Relaxed point defects in Ga2InAs3 (Cmc21)

Each is one defect in a periodic cell, named by the atoms that it adds and removes. Nearby atoms may have rearranged, and its site needn't be the most stable one. Unless it was free, the lattice is the bulk crystal's, which may come from another functional.

One As vacancy (As23Ga16In8, charge -3), relaxed in r2SCAN+rVV10:
47
Lattice="0 7.0688 -6.7175 0 7.0688 6.7175 12.241 0 0" pbc="T T T"
As 3.95 5.934 -4.26
As 8.298 5.939 -4.274
As 2.112 9.479 -4.253
As 10.123 9.484 -4.268
As 6.12 9.292 -4.152
As 0.002 5.937 -4.011
In 6.126 4.736 -3.392
Ga 4.044 8.231 -3.397
Ga 8.197 8.239 -3.405
Ga 2.012 4.698 -3.322
Ga 10.235 4.7 -3.329
In 12.224 8.496 -2.781
As 3.871 1.091 -0.916
As 8.382 1.083 -0.921
As 1.99 4.813 -0.852
As 10.265 4.819 -0.857
As 4.029 8.164 -0.932
As 8.207 8.164 -0.945
As 2.082 11.511 -0.862
As 10.177 11.5 -0.876
As 6.125 4.747 -0.753
As 0.001 1.321 -0.674
As 6.127 11.957 -0.748
Ga 1.77 8.963 -0.196
Ga 10.462 8.958 -0.221
In 6.127 2.196 -0.072
Ga 4.051 5.879 -0.065
Ga 8.197 5.875 -0.071
Ga 2.044 2.493 0.02
Ga 10.197 2.497 0.008
In 6.122 9.421 -0.014
Ga 3.948 12.899 -0.01
Ga 8.304 12.887 -0.019
In 0.008 6.718 0.073
In 0.001 12.898 0.056
As 3.952 5.963 2.436
As 8.288 5.959 2.43
As 2.111 9.517 2.383
As 10.147 9.522 2.37
As 0.003 5.776 2.629
As 6.129 9.272 2.622
In 6.12 4.759 3.324
Ga 3.982 8.253 3.327
Ga 8.281 8.25 3.318
Ga 2.063 4.676 3.378
Ga 10.181 4.676 3.367
In 0.005 8.293 3.432

One As vacancy (As23Ga16In8, charge +1), relaxed in r2SCAN+rVV10:
47
Lattice="0 7.0688 -6.7175 0 7.0688 6.7175 12.241 0 0" pbc="T T T"
As 3.964 5.939 -4.268
As 8.289 5.934 -4.284
As 10.204 9.411 -4.159
As 6.121 9.282 -4.13
As 2.024 9.411 -4.135
As 0.004 5.782 -4.023
In 6.128 4.736 -3.386
Ga 10.174 4.667 -3.366
Ga 4.04 8.229 -3.415
Ga 8.198 8.22 -3.418
Ga 2.075 4.687 -3.343
In 12.22 8.16 -2.773
As 10.151 11.74 -0.972
As 2.103 11.772 -0.963
As 3.914 1.149 -0.89
As 8.336 1.125 -0.899
As 2.117 4.68 -0.877
As 10.111 4.66 -0.901
As 4.023 8.134 -0.945
As 8.23 8.126 -0.95
As 0.005 1.315 -0.774
As 6.117 4.815 -0.757
As 6.115 11.929 -0.746
In 12.219 6.174 -0.276
In 6.13 2.291 -0.043
Ga 4.054 5.87 0.004
Ga 8.182 5.86 -0.005
In 6.129 9.421 0.028
Ga 9.919 9.542 -0.003
Ga 2.407 9.606 0.04
Ga 4.034 13.004 -0.008
Ga 8.215 12.971 -0.024
Ga 2.003 2.393 0.084
Ga 10.237 2.381 0.064
In 12.235 12.986 0.078
As 0 5.793 2.424
As 2.158 9.487 2.445
As 10.095 9.471 2.42
As 3.973 5.924 2.456
As 8.272 5.919 2.45
As 6.128 9.265 2.645
Ga 2.041 4.681 3.27
Ga 10.204 4.674 3.265
In 0 8.232 3.325
In 6.124 4.713 3.352
Ga 4.041 8.191 3.358
Ga 8.211 8.185 3.351

One As vacancy (As23Ga16In8, charge -1), relaxed in r2SCAN+rVV10:
47
Lattice="0 7.0688 -6.7175 0 7.0688 6.7175 12.241 0 0" pbc="T T T"
As 3.947 5.941 -4.284
As 2.25 9.55 -4.296
As 8.293 5.929 -4.25
As 6.207 9.282 -4.143
As 10.286 9.418 -4.093
As 12.233 5.921 -3.971
Ga 2.007 4.672 -3.393
In 6.117 4.742 -3.383
Ga 4.127 8.229 -3.422
Ga 8.27 8.212 -3.352
Ga 10.193 4.7 -3.31
In 0.322 8.416 -2.809
As 3.9 1.163 -0.981
As 4.018 8.165 -0.963
As 2.127 11.755 -0.956
As 1.897 4.833 -0.906
As 8.187 8.136 -0.89
As 8.392 1.034 -0.846
As 10.041 4.634 -0.849
As 6.037 4.768 -0.752
As 10.218 11.461 -0.827
As 6.127 11.949 -0.751
As 0.032 1.318 -0.699
Ga 1.906 9.34 -0.461
In 6.144 2.222 -0.068
Ga 3.954 5.878 -0.084
Ga 2.05 2.513 -0.013
Ga 8.088 5.853 -0.005
In 11.856 6.447 -0.036
In 6.095 9.433 0.017
Ga 8.303 12.836 0.005
Ga 4.017 13.007 -0.03
Ga 10.248 2.371 0.125
Ga 10.31 8.977 0.052
In 12.228 12.945 0.079
As 2.055 9.492 2.216
As 3.988 5.988 2.394
As 8.303 5.921 2.482
As 10.108 9.494 2.488
As 12.228 5.797 2.564
As 6.141 9.278 2.641
Ga 3.977 8.274 3.246
In 6.118 4.739 3.332
Ga 2.088 4.763 3.291
Ga 10.222 4.658 3.414
Ga 8.247 8.202 3.397
In 0.015 8.279 3.406

One As vacancy (As23Ga16In8, charge -2, atomic moments summing to 0.6 μB), relaxed in r2SCAN+rVV10:
47
Lattice="0 7.0688 -6.7175 0 7.0688 6.7175 12.241 0 0" pbc="T T T"
As 8.303 5.941 -4.284
As 10.053 9.518 -4.283
As 3.956 5.937 -4.249
As 2.026 9.445 -4.168
As 6.069 9.286 -4.146
As 0.008 5.873 -4.038
In 6.134 4.738 -3.384
Ga 10.229 4.675 -3.354
Ga 4.001 8.225 -3.358
Ga 8.147 8.233 -3.41
Ga 2.046 4.707 -3.305
In 12.058 8.365 -2.878
As 8.217 8.163 -0.957
As 3.858 1.067 -0.867
As 8.376 1.123 -0.948
As 10.319 4.848 -0.878
As 4.058 8.154 -0.893
As 2.053 11.477 -0.857
As 10.145 11.589 -0.937
As 2.065 4.763 -0.839
As 12.229 1.312 -0.685
As 6.163 4.752 -0.748
As 6.121 11.962 -0.745
Ga 10.431 9.11 -0.326
In 6.118 2.203 -0.068
Ga 8.24 5.876 -0.077
Ga 10.21 2.514 -0.004
Ga 4.098 5.866 -0.029
In 0.194 6.705 -0.039
Ga 1.901 8.997 0.01
In 6.149 9.435 0.005
Ga 3.936 12.867 0.003
Ga 8.28 12.94 -0.031
In 12.237 12.899 0.036
Ga 2.012 2.447 0.075
As 10.158 9.505 2.308
As 8.265 5.971 2.413
As 3.947 5.935 2.466
As 2.147 9.509 2.481
As 0.003 5.816 2.558
As 6.119 9.273 2.634
In 6.123 4.743 3.334
Ga 10.172 4.725 3.314
Ga 8.275 8.259 3.287
Ga 2.024 4.675 3.381
Ga 4.007 8.214 3.382
In 12.235 8.299 3.424

One As vacancy (As23Ga16In8, charge -4, atomic moments summing to 0.6 μB), relaxed in r2SCAN+rVV10:
47
Lattice="0 7.0688 -6.7175 0 7.0688 6.7175 12.241 0 0" pbc="T T T"
As 3.944 5.939 -4.255
As 8.303 5.942 -4.264
As 2.113 9.478 -4.242
As 10.138 9.473 -4.249
As 0.001 5.877 -4.052
As 6.128 9.274 -4.104
In 6.125 4.737 -3.398
Ga 2.015 4.653 -3.344
Ga 10.23 4.652 -3.35
Ga 4.025 8.227 -3.342
Ga 8.226 8.231 -3.346
In 12.239 8.395 -2.793
As 3.926 1.111 -0.902
As 8.322 1.106 -0.905
As 2.036 4.743 -0.872
As 10.208 4.743 -0.875
As 3.875 8.233 -0.882
As 8.361 8.234 -0.889
As 2.114 11.578 -0.871
As 10.148 11.571 -0.875
As 6.12 4.838 -0.754
As 0.002 1.334 -0.684
As 6.127 11.919 -0.724
Ga 10.767 9.04 -0.236
Ga 1.457 9.05 -0.22
Ga 4.023 5.938 -0.074
Ga 8.218 5.935 -0.079
In 6.119 9.333 -0.061
In 6.124 2.294 -0.026
Ga 2.067 2.457 0.033
Ga 10.177 2.458 0.027
In 12.236 6.513 -0.033
In 0.005 12.918 0.01
Ga 3.982 12.932 -0.014
Ga 8.271 12.925 -0.015
As 3.962 5.965 2.433
As 8.286 5.957 2.428
As 2.114 9.488 2.368
As 10.141 9.489 2.362
As 0.005 5.766 2.602
As 6.125 9.274 2.606
In 6.122 4.753 3.347
Ga 3.99 8.258 3.338
Ga 8.264 8.254 3.328
Ga 2.064 4.69 3.384
Ga 10.187 4.681 3.376
In 0.006 8.281 3.415

One Ga vacancy (As24Ga15In8, charge -3), relaxed in r2SCAN+rVV10:
47
Lattice="0 7.0688 -6.7175 0 7.0688 6.7175 12.241 0 0" pbc="T T T"
As 8.27 5.939 -4.275
As 3.957 5.969 -4.268
As 10.114 9.467 -4.284
As 0.008 5.77 -4.109
As 6.1 9.265 -4.108
In 6.092 4.745 -3.354
Ga 10.187 4.699 -3.352
Ga 8.2 8.232 -3.387
In 0.12 8.326 -3.389
Ga 3.944 8.271 -3.367
Ga 2.079 4.71 -3.264
As 8.241 1.139 -0.903
As 10.113 4.642 -0.885
As 3.953 8.205 -0.893
As 8.286 8.191 -0.908
As 2.147 11.733 -0.879
As 10.117 11.734 -0.914
As 3.702 1.227 -0.825
As 2.177 4.409 -0.834
As 6.11 11.916 -0.754
As 6.093 4.845 -0.723
As 0.018 8.378 -0.739
As 0.236 1.479 -0.632
In 5.978 2.263 -0.054
Ga 10.254 2.306 -0.069
Ga 3.936 5.9 -0.052
Ga 4.047 13.089 -0.05
In 0.12 5.823 -0.044
Ga 8.195 5.893 -0.027
In 6.111 9.395 -0.001
Ga 2.071 9.479 0.045
Ga 10.198 9.459 0
Ga 8.194 12.985 -0.043
In 0.008 13.079 -0.046
As 2.177 2.423 2.206
As 3.928 5.941 2.45
As 8.272 5.945 2.447
As 2.165 9.491 2.491
As 10.118 9.48 2.468
As 0.025 5.76 2.617
As 6.102 9.272 2.629
In 6.091 4.726 3.317
Ga 10.192 4.677 3.323
Ga 8.197 8.228 3.347
Ga 2.073 4.558 3.364
Ga 4.036 8.172 3.467
In 0.024 8.261 3.487

One Ga vacancy (As24Ga15In8, charge -2, atomic moments summing to 0.6 μB), loosely relaxed in r2SCAN+rVV10:
47
Lattice="0 7.0688 -6.7175 0 7.0688 6.7175 12.241 0 0" pbc="T T T"
As 8.271 5.946 -4.279
As 3.958 5.979 -4.256
As 10.108 9.47 -4.279
As 0.006 5.78 -4.102
As 6.101 9.266 -4.104
Ga 10.18 4.706 -3.359
In 6.104 4.753 -3.36
Ga 8.199 8.235 -3.382
In 0.116 8.344 -3.395
Ga 3.941 8.29 -3.368
Ga 2.076 4.696 -3.31
As 8.249 1.119 -0.907
As 2.184 4.429 -0.866
As 10.098 4.628 -0.894
As 3.934 8.17 -0.898
As 8.281 8.196 -0.907
As 2.142 11.73 -0.882
As 10.126 11.727 -0.911
As 3.704 1.265 -0.834
As 6.081 11.93 -0.753
As 6.121 4.832 -0.726
As 0.028 8.353 -0.746
As 0.247 1.502 -0.633
Ga 10.247 2.291 -0.059
In 6.004 2.254 -0.046
In 0.081 5.788 -0.022
Ga 3.993 5.86 -0.012
Ga 8.204 5.9 -0.014
In 6.096 9.385 -0.011
Ga 10.205 9.441 0.001
Ga 2.068 9.454 0.041
Ga 8.188 12.962 -0.041
In 0.008 13.074 -0.036
Ga 4.018 13.087 -0.024
As 2.178 2.438 2.189
As 3.936 5.949 2.469
As 8.274 5.95 2.452
As 2.158 9.479 2.475
As 10.117 9.485 2.465
As 0.022 5.764 2.626
As 6.108 9.284 2.618
In 6.099 4.73 3.322
Ga 10.188 4.679 3.328
Ga 8.197 8.236 3.346
Ga 2.072 4.575 3.366
Ga 4.048 8.208 3.457
In 0.012 8.274 3.487

One In vacancy (As24Ga16In7, charge -3), loosely relaxed in r2SCAN+rVV10:
47
Lattice="0 7.0688 -6.7175 0 7.0688 6.7175 12.241 0 0" pbc="T T T"
As 3.945 5.946 -4.252
As 8.294 5.945 -4.245
As 1.893 9.337 -4.155
As 6.122 9.261 -4.094
As 10.353 9.338 -4.146
As 0.001 6.028 -3.957
Ga 1.96 4.702 -3.399
Ga 10.282 4.699 -3.399
In 6.118 4.756 -3.378
Ga 3.951 8.274 -3.412
Ga 8.293 8.275 -3.404
As 12.235 8.413 -1.104
As 3.935 1.134 -0.891
As 8.303 1.132 -0.887
As 10.11 4.645 -0.904
As 2.123 4.651 -0.903
As 3.936 8.21 -0.912
As 8.291 8.206 -0.907
As 2.123 11.722 -0.898
As 10.108 11.723 -0.893
As 12.239 1.332 -0.715
As 6.113 4.859 -0.738
As 6.117 11.925 -0.743
In 6.117 2.32 -0.009
Ga 4.014 5.931 -0.026
Ga 8.217 5.923 -0.029
In 12.234 6.016 -0.046
Ga 1.944 9.412 -0.039
In 6.114 9.383 -0.016
Ga 10.287 9.411 -0.036
Ga 4.021 12.983 -0.001
Ga 8.212 12.981 0.006
Ga 2.061 2.418 0.123
Ga 10.181 2.415 0.128
In 12.237 12.955 0.136
As 2.127 9.477 2.441
As 10.109 9.477 2.444
As 3.937 5.922 2.455
As 8.303 5.923 2.451
As 12.238 5.753 2.604
As 6.12 9.268 2.628
Ga 2.043 4.571 3.325
Ga 10.19 4.57 3.327
In 6.121 4.726 3.326
Ga 4.014 8.207 3.353
Ga 8.225 8.207 3.358
In 12.239 8.247 3.4

One In vacancy (As24Ga16In7, charge -2, atomic moments summing to 0.6 μB), relaxed in r2SCAN+rVV10:
47
Lattice="0 7.0688 -6.7175 0 7.0688 6.7175 12.241 0 0" pbc="T T T"
As 3.959 5.969 -4.25
As 8.281 5.968 -4.25
As 1.893 9.322 -4.168
As 10.364 9.321 -4.155
As 6.124 9.274 -4.085
As -0.001 5.969 -4.018
Ga 2.004 4.737 -3.371
Ga 10.235 4.737 -3.367
In 6.12 4.754 -3.369
Ga 3.959 8.302 -3.405
Ga 8.289 8.305 -3.403
As 12.229 8.399 -1.105
As 3.94 1.122 -0.888
As 8.298 1.122 -0.891
As 10.107 4.641 -0.891
As 2.125 4.65 -0.896
As 3.932 8.208 -0.912
As 8.295 8.206 -0.911
As 2.129 11.702 -0.907
As 10.105 11.705 -0.898
As 12.24 1.338 -0.713
As 6.114 4.854 -0.733
As 6.119 11.917 -0.748
In 6.119 2.315 0.002
Ga 4.02 5.927 -0.02
Ga 8.213 5.924 -0.023
In 12.233 6.007 -0.04
Ga 1.935 9.388 -0.034
In 6.114 9.377 -0.014
Ga 10.287 9.391 -0.026
Ga 4.027 12.966 -0.001
Ga 8.207 12.969 0.002
Ga 2.074 2.397 0.121
Ga 10.169 2.393 0.129
In 12.239 12.95 0.08
As 2.126 9.5 2.442
As 3.92 5.932 2.455
As 8.317 5.93 2.451
As 10.113 9.503 2.451
As 12.234 5.748 2.607
As 6.119 9.274 2.628
Ga 2.037 4.572 3.324
Ga 10.193 4.568 3.332
In 6.119 4.749 3.322
Ga 4.015 8.221 3.361
Ga 8.224 8.222 3.361
In 0 8.262 3.392

One interstitial As atom (As25Ga16In8, charge +1), loosely relaxed in r2SCAN+rVV10:
49
Lattice="0 7.0688 -6.7175 0 7.0688 6.7175 12.241 0 0" pbc="T T T"
As 3.933 5.942 -4.312
As 8.236 5.943 -4.241
As 9.806 9.501 -4.229
As 12.155 5.696 -4.124
As 6.054 9.262 -4.05
Ga 2.027 4.739 -3.442
Ga 10.098 4.645 -3.341
In 6.087 4.762 -3.347
Ga 3.987 8.147 -3.332
In 11.905 8.142 -3.304
Ga 8.055 8.167 -3.294
As 2.143 4.797 -1.011
As 8.232 1.081 -0.912
As 10.047 4.637 -0.879
As 3.954 8.21 -0.898
As 8.265 8.163 -0.864
As 2.138 11.708 -0.918
As 10.041 11.715 -0.866
As 6.107 11.917 -0.756
As 6.092 4.838 -0.725
As 12.212 8.369 -0.724
As 0.016 1.346 -0.558
Ga 2.338 2.506 -0.322
In 6.131 2.332 0.049
Ga 10.033 2.384 0.035
Ga 4.053 5.95 -0.022
Ga 8.161 5.9 0.021
Ga 2.049 9.441 -0.024
In 6.126 9.416 -0.037
Ga 10.15 9.449 0.026
In 12.217 12.898 -0.015
Ga 4.036 12.956 -0.035
Ga 8.152 12.979 0.026
In 12.194 5.831 0.052
As 0.527 2.79 1.633
As 2.937 2.837 2.103
As 4.007 6.094 2.428
As 2.135 9.521 2.442
As 8.234 5.953 2.469
As 10.054 9.458 2.487
As 6.164 9.365 2.574
As 12.193 5.736 2.7
In 6.084 4.739 3.34
Ga 4.111 8.33 3.263
Ga 10.069 4.665 3.403
Ga 2.156 4.846 3.36
Ga 8.152 8.205 3.357
In 0.004 8.319 3.398
As 4.086 8.122 5.699

One interstitial As atom (As25Ga16In8, charge +3), loosely relaxed in r2SCAN+rVV10:
49
Lattice="0 7.0688 -6.7175 0 7.0688 6.7175 12.241 0 0" pbc="T T T"
As 3.944 5.92 -4.262
As 8.289 5.933 -4.283
As 2.156 9.492 -4.291
As 10.096 9.497 -4.295
As -0.001 5.665 -4.111
As 6.128 9.303 -4.119
In 6.123 4.736 -3.372
Ga 10.153 4.666 -3.362
Ga 2.072 4.653 -3.331
In 0 8.118 -3.296
Ga 4.163 8.102 -3.293
Ga 8.09 8.119 -3.309
As 8.182 1.079 -0.953
As 4.064 1.072 -0.945
As 2.129 4.667 -0.863
As 10.086 4.658 -0.895
As 3.946 8.179 -0.883
As 8.27 8.178 -0.894
As 2.164 11.75 -0.876
As 10.055 11.752 -0.88
As 6.109 4.869 -0.761
As 0.003 1.317 -0.698
As 12.229 8.544 -0.734
As 6.107 11.895 -0.722
Ga 2.229 2.33 -0.105
Ga 10.028 2.336 -0.112
In 12.214 6.058 -0.067
In 6.122 2.38 -0.017
Ga 4.056 5.912 0.002
Ga 8.178 5.907 -0.012
In 6.113 9.39 -0.015
Ga 2.11 9.499 0.004
Ga 10.104 9.5 -0.002
In 12.23 12.907 -0.004
Ga 4.063 12.978 0.005
Ga 8.15 12.983 -0.014
As 0.016 3.45 1.377
As 4.017 5.956 2.441
As 8.239 5.952 2.428
As 10.035 9.476 2.449
As 2.202 9.47 2.455
As 6.122 9.306 2.592
As 0.001 5.743 2.652
Ga 4.098 8.208 3.327
Ga 8.151 8.203 3.323
Ga 2.179 4.733 3.408
In 6.13 4.74 3.39
Ga 10.076 4.727 3.405
In 12.238 8.44 3.363

One interstitial As atom (As25Ga16In8, charge -1), loosely relaxed in r2SCAN+rVV10:
49
Lattice="0 7.0688 -6.7175 0 7.0688 6.7175 12.241 0 0" pbc="T T T"
As 8.247 5.922 -4.27
As 10.318 9.179 -4.305
As 3.885 5.819 -4.217
As 2.22 9.441 -4.234
As 0.072 5.657 -4.101
As 6.014 9.115 -4.07
Ga 8.215 8.238 -3.502
Ga 10.206 4.751 -3.375
Ga 2.046 4.509 -3.305
In 6.096 4.73 -3.336
In 0.183 8.103 -3.3
Ga 3.994 8.052 -3.321
As 8.25 8.405 -1.086
As 3.973 1.125 -0.869
As 8.247 1.145 -0.894
As 2.102 4.634 -0.851
As 10.035 4.68 -0.948
As 3.92 8.168 -0.868
As 2.145 11.696 -0.87
As 10.096 11.743 -0.854
As 0.001 1.328 -0.771
As 6.104 4.919 -0.714
As 12.219 8.355 -0.688
As 6.057 11.94 -0.642
Ga 8.176 6.153 -0.203
Ga 2.066 2.364 0.021
Ga 10.17 2.402 -0.018
Ga 4.002 5.906 0.021
Ga 2.04 9.433 0.044
In 6.08 9.397 0.004
Ga 10.155 9.477 0.027
In 0.012 12.968 0.002
Ga 8.174 12.998 -0.014
In 6.126 2.393 0.056
In 12.161 5.831 0.078
Ga 3.99 13.004 0.055
As 9.083 6.649 1.968
As 8.091 4.451 2.226
As 3.922 5.908 2.483
As 2.12 9.346 2.493
As 10.114 9.589 2.482
As 6.054 9.283 2.633
As 12.171 5.589 2.7
In 12.164 8.152 3.333
Ga 2.05 4.628 3.388
Ga 4.032 8.148 3.395
Ga 8.157 8.334 3.362
Ga 10.144 4.323 3.463
In 5.925 4.592 3.506

One interstitial As atom (As25Ga16In8, charge -3), relaxed in r2SCAN+rVV10:
49
Lattice="0 7.0688 -6.7175 0 7.0688 6.7175 12.241 0 0" pbc="T T T"
As 3.915 5.849 -4.313
As 12.165 5.586 -4.192
As 8.223 6.062 -4.248
As 10.167 9.486 -4.218
As 6.057 9.31 -4.065
Ga 2.036 4.582 -3.426
Ga 10.058 4.734 -3.353
Ga 8.186 8.386 -3.402
In 6.103 4.799 -3.348
Ga 3.047 7.819 -3.147
In 0.449 7.902 -3.136
As 3.978 1.133 -0.936
As 8.278 1.139 -0.904
As 2.134 4.696 -0.949
As 10.071 4.659 -0.888
As 3.963 8.198 -0.9
As 8.255 8.19 -0.928
As 2.122 11.657 -0.924
As 10.018 11.732 -0.94
As 0.019 1.352 -0.755
As 6.104 11.946 -0.778
As 6.081 4.868 -0.722
As 12.161 8.373 -0.639
In 12.206 12.948 -0.108
Ga 4.001 12.982 -0.055
Ga 8.17 5.932 -0.011
Ga 4.006 5.966 0.039
Ga 2.05 9.397 0.033
In 6.116 9.432 -0.033
Ga 10.096 9.487 -0.007
Ga 8.157 13.012 0.002
In 6.137 2.345 0.056
Ga 10.174 2.392 0.055
Ga 2.141 2.464 0.089
In 12.227 5.838 0.114
As 0.66 2.941 2.108
As 3.472 2.72 2.251
As 8.272 6.01 2.443
As 9.91 9.58 2.444
As 3.949 6.016 2.497
As 2.08 9.403 2.475
As 6.092 9.359 2.608
As 12.196 5.945 2.73
Ga 2.056 4.587 3.342
Ga 10.151 4.71 3.297
In 6.141 4.752 3.288
Ga 4.047 8.254 3.341
Ga 8.117 8.241 3.369
In 12.054 8.422 3.359

One interstitial As atom (As25Ga16In8, charge +2, atomic moments summing to 0.6 μB), loosely relaxed in r2SCAN+rVV10:
49
Lattice="0 7.0688 -6.7175 0 7.0688 6.7175 12.241 0 0" pbc="T T T"
As 3.976 5.918 -4.274
As 8.274 5.931 -4.268
As 2.205 9.478 -4.277
As 10.017 9.472 -4.261
As 0.001 5.692 -4.113
As 6.098 9.293 -4.114
Ga 2.093 4.671 -3.374
In 6.129 4.715 -3.359
Ga 10.151 4.668 -3.375
Ga 4.135 8.121 -3.31
Ga 8.084 8.146 -3.322
In 12.218 8.173 -3.329
As 4.026 1.087 -0.942
As 8.21 1.088 -0.933
As 2.165 4.688 -0.922
As 10.082 4.67 -0.913
As 3.97 8.184 -0.887
As 8.267 8.177 -0.894
As 2.167 11.742 -0.873
As 10.052 11.741 -0.873
As 0.001 1.325 -0.694
As 6.115 4.854 -0.746
As 12.237 8.509 -0.744
As 6.112 11.907 -0.732
Ga 2.199 2.382 -0.084
Ga 10.048 2.369 -0.069
In 0.001 6.006 -0.095
In 6.114 2.354 -0.014
Ga 4.062 5.922 -0.015
Ga 8.182 5.911 -0.012
In 6.128 9.403 -0.006
Ga 2.11 9.479 -0.005
Ga 10.12 9.48 -0.007
In 12.229 12.913 -0.012
Ga 4.066 12.99 -0.001
Ga 8.158 12.987 0.004
As 0.024 3.477 1.426
As 3.999 5.95 2.434
As 8.24 5.943 2.436
As 2.198 9.471 2.447
As 10.042 9.467 2.447
As 6.121 9.285 2.603
As 12.228 5.75 2.66
Ga 4.085 8.198 3.334
Ga 8.16 8.194 3.339
Ga 2.167 4.713 3.407
In 6.118 4.729 3.376
Ga 10.073 4.7 3.41
In 0.002 8.428 3.373

One interstitial As atom (As25Ga16In8, charge -2, atomic moments summing to 0.6 μB), loosely relaxed in r2SCAN+rVV10:
49
Lattice="0 7.0688 -6.7175 0 7.0688 6.7175 12.241 0 0" pbc="T T T"
As 3.882 5.903 -4.309
As 12.143 5.615 -4.155
As 8.226 6.018 -4.242
As 10.151 9.404 -4.205
As 6.043 9.299 -4.028
Ga 2.016 4.614 -3.436
Ga 8.159 8.321 -3.387
Ga 10.06 4.689 -3.333
In 6.076 4.817 -3.347
Ga 2.996 7.892 -3.177
In 0.32 8.003 -3.165
As 2.126 4.723 -0.974
As 3.992 1.134 -0.928
As 8.267 1.131 -0.891
As 10.056 4.639 -0.867
As 3.935 8.194 -0.91
As 8.238 8.181 -0.917
As 2.127 11.666 -0.916
As 10.019 11.721 -0.927
As 6.101 11.946 -0.764
As 0.006 1.313 -0.737
As 6.073 4.864 -0.72
As 12.16 8.395 -0.629
In 12.2 12.913 -0.066
Ga 2.121 2.468 -0.029
Ga 8.158 5.925 -0.002
Ga 4.007 5.96 0.023
Ga 2.051 9.406 0.045
In 6.093 9.426 -0.041
Ga 10.079 9.478 0.005
Ga 4 12.987 -0.047
Ga 8.154 13.005 0.009
In 6.14 2.354 0.085
Ga 10.167 2.371 0.064
In 12.21 5.852 0.065
As 0.722 3.042 2.032
As 3.438 2.764 2.184
As 8.313 5.987 2.45
As 4.03 6.063 2.485
As 2.088 9.422 2.487
As 9.944 9.534 2.457
As 6.103 9.372 2.604
As 12.238 5.847 2.694
Ga 10.172 4.64 3.316
In 6.187 4.745 3.306
Ga 2.188 4.673 3.354
Ga 8.122 8.229 3.378
Ga 4.067 8.292 3.35
In 12.101 8.359 3.369

One interstitial Ga atom (As24Ga17In8, charge +3), relaxed in r2SCAN+rVV10:
49
Lattice="0 7.0688 -6.7175 0 7.0688 6.7175 12.241 0 0" pbc="T T T"
As 3.979 5.934 -4.312
As 2.174 9.443 -4.28
As 8.241 5.956 -4.234
As 10.067 9.465 -4.227
As 0.069 5.786 -4.083
As 6.107 9.233 -4.103
Ga 10.213 4.756 -3.526
Ga 2.122 4.646 -3.42
In 6.096 4.695 -3.407
Ga 4.042 8.169 -3.369
Ga 8.173 8.207 -3.351
In 0.009 8.305 -3.371
As 2.295 4.545 -0.96
As 3.961 1.092 -0.924
As 8.277 1.138 -0.865
As 10.042 4.646 -0.943
As 3.958 8.195 -0.926
As 8.238 8.23 -0.9
As 2.144 11.733 -0.948
As 6.017 4.763 -0.781
As 6.137 11.943 -0.755
As 12.235 1.336 -0.71
As 12.236 8.482 -0.747
As 10.075 11.71 -0.694
In 0.294 5.966 -0.327
Ga 7.971 5.951 -0.176
Ga 2.089 2.317 0.007
In 6.091 2.271 0.01
Ga 10.169 2.375 0.029
Ga 4.056 5.96 -0.012
In 6.084 9.432 -0.005
Ga 2.099 9.481 -0.02
In 0.042 12.964 0.01
Ga 4.045 12.984 -0.048
Ga 8.162 13.027 0.038
Ga 10.132 9.403 0.079
Ga 10.306 5.683 1.26
As 3.978 5.972 2.424
As 2.166 9.455 2.424
As 8.258 5.994 2.511
As 10.09 9.493 2.524
As 6.114 9.257 2.606
As 12.22 5.752 2.741
Ga 2.178 4.61 3.312
In 6.021 4.631 3.363
Ga 4.05 8.219 3.357
In 0.017 8.337 3.399
Ga 8.185 8.296 3.418
Ga 10.123 4.523 3.655

One interstitial Ga atom (As24Ga17In8, charge +1), relaxed in r2SCAN+rVV10:
49
Lattice="0 7.0688 -6.7175 0 7.0688 6.7175 12.241 0 0" pbc="T T T"
As 3.946 5.949 -4.257
As 8.251 5.953 -4.259
As 2.167 9.473 -4.258
As 10.024 9.47 -4.254
As 12.221 5.709 -4.101
As 6.102 9.296 -4.095
Ga 2.069 4.683 -3.354
In 6.099 4.733 -3.367
Ga 10.13 4.686 -3.36
In 12.219 8.207 -3.35
Ga 4.068 8.188 -3.336
Ga 8.126 8.192 -3.332
As 4.009 1.098 -0.935
As 8.192 1.105 -0.936
As 2.127 4.677 -0.89
As 10.076 4.676 -0.894
As 3.942 8.185 -0.894
As 8.253 8.186 -0.891
As 2.158 11.749 -0.893
As 10.044 11.752 -0.893
As 12.218 8.54 -0.756
As 12.22 1.315 -0.722
As 6.1 4.866 -0.745
As 6.105 11.909 -0.725
Ga 2.154 2.35 -0.059
Ga 10.053 2.355 -0.055
In 12.221 6.062 -0.066
In 6.097 2.367 0.005
Ga 4.039 5.925 0
Ga 8.169 5.924 0.001
In 6.097 9.395 -0.007
Ga 2.093 9.495 0.005
Ga 10.102 9.499 0.004
In 12.222 12.918 -0.011
Ga 4.05 12.993 0.006
Ga 8.156 12.999 0.004
Ga 12.216 3.499 1.231
As 3.966 5.953 2.45
As 8.235 5.954 2.45
As 2.157 9.494 2.458
As 10.036 9.498 2.457
As 12.219 5.82 2.639
As 6.097 9.295 2.607
Ga 4.046 8.214 3.329
Ga 8.15 8.217 3.331
Ga 2.088 4.714 3.372
In 6.101 4.738 3.373
Ga 10.11 4.71 3.375
In 12.216 8.363 3.37
